Relaxed crystal structures

Zr2Se3 (C2/m), relaxed in r2SCAN+rVV10:
{"group": "C2/m", "cell": {"a": 6.507, "b": 11.258, "c": 6.612, "beta": 109.13}, "sites": [["Zr", "2a", 0, 0, 0], ["Zr", "2d", 0, 0.5, 0.5], ["Zr", "4g", 0, 0.3288, 0], ["Se", "4i", 0.241, 0, 0.7441], ["Se", "8j", 0.2502, 0.3291, 0.735]]}

Zr3Se2 (I4/mmm), relaxed in r2SCAN+rVV10:
{"group": "I4/mmm", "cell": {"a": 3.626, "c": 16.459}, "sites": [["Zr", "2a", 0, 0, 0], ["Zr", "4e", 0, 0, 0.3865], ["Se", "4e", 0, 0, 0.1717]]}

AlZr2Se2 (I4/mmm), relaxed in r2SCAN+rVV10:
{"group": "I4/mmm", "cell": {"a": 3.642, "c": 15.223}, "sites": [["Al", "2a", 0, 0, 0], ["Zr", "4e", 0, 0, 0.4005], ["Se", "4e", 0, 0, 0.1711]]}

Zr2TiSe2 (I4/mmm), relaxed in r2SCAN+rVV10:
{"group": "I4/mmm", "cell": {"a": 3.579, "c": 16.204}, "sites": [["Ti", "2a", 0, 0, 0], ["Zr", "4e", 0, 0, 0.3942], ["Se", "4e", 0, 0, 0.1678]]}

CoZrSe (P4/nmm), relaxed in r2SCAN+rVV10:
{"group": "P4/nmm", "origin": 2, "cell": {"a": 3.428, "c": 9.425}, "sites": [["Zr", "2c", 0.25, 0.25, 0.2313], ["Co", "2a", 0.75, 0.25, 0], ["Se", "2c", 0.25, 0.25, 0.6391]]}

CoZrSe (P4/nmm), no spin, relaxed in r2SCAN+rVV10:
{"group": "P4/nmm", "origin": 2, "cell": {"a": 3.487, "c": 8.849}, "sites": [["Zr", "2c", 0.25, 0.25, 0.2274], ["Co", "2a", 0.75, 0.25, 0], ["Se", "2c", 0.25, 0.25, 0.6417]]}

ZrSiSe (I4/mmm), relaxed in r2SCAN+rVV10:
{"group": "I4/mmm", "cell": {"a": 3.555, "c": 18.285}, "sites": [["Si", "4c", 0, 0.5, 0], ["Zr", "4e", 0, 0, 0.1191], ["Se", "4e", 0, 0, 0.3196]]}

ZrSiSe (I4/mmm), relaxed in r2SCAN+rVV10:
{"group": "I4/mmm", "cell": {"a": 3.617, "c": 50.844}, "sites": [["Si", "4c", 0, 0.5, 0], ["Si", "8g", 0, 0.5, 0.1668], ["Zr", "4e", 0, 0, 0.0428], ["Zr", "4e", 0, 0, 0.2091], ["Zr", "4e", 0, 0, 0.3754], ["Se", "4e", 0, 0, 0.1044], ["Se", "4e", 0, 0, 0.2708], ["Se", "4e", 0, 0, 0.437]]}

HfZr2Se2 (I4/mmm), relaxed in r2SCAN+rVV10:
{"group": "I4/mmm", "cell": {"a": 3.6, "c": 16.575}, "sites": [["Hf", "2a", 0, 0, 0], ["Zr", "4e", 0, 0, 0.3888], ["Se", "4e", 0, 0, 0.1702]]}

Zr2Se (P4/nmm), relaxed in r2SCAN+rVV10:
{"group": "P4/nmm", "origin": 2, "cell": {"a": 3.719, "c": 9.251}, "sites": [["Zr", "2c", 0.25, 0.25, 0.0754], ["Zr", "2c", 0.25, 0.25, 0.7126], ["Se", "2c", 0.25, 0.25, 0.3791]]}

ZrNbSe (P4/nmm), relaxed in r2SCAN+rVV10:
{"group": "P4/nmm", "origin": 2, "cell": {"a": 3.538, "c": 9.65}, "sites": [["Nb", "2c", 0.25, 0.25, 0.0728], ["Zr", "2c", 0.25, 0.25, 0.7382], ["Se", "2c", 0.25, 0.25, 0.3677]]}
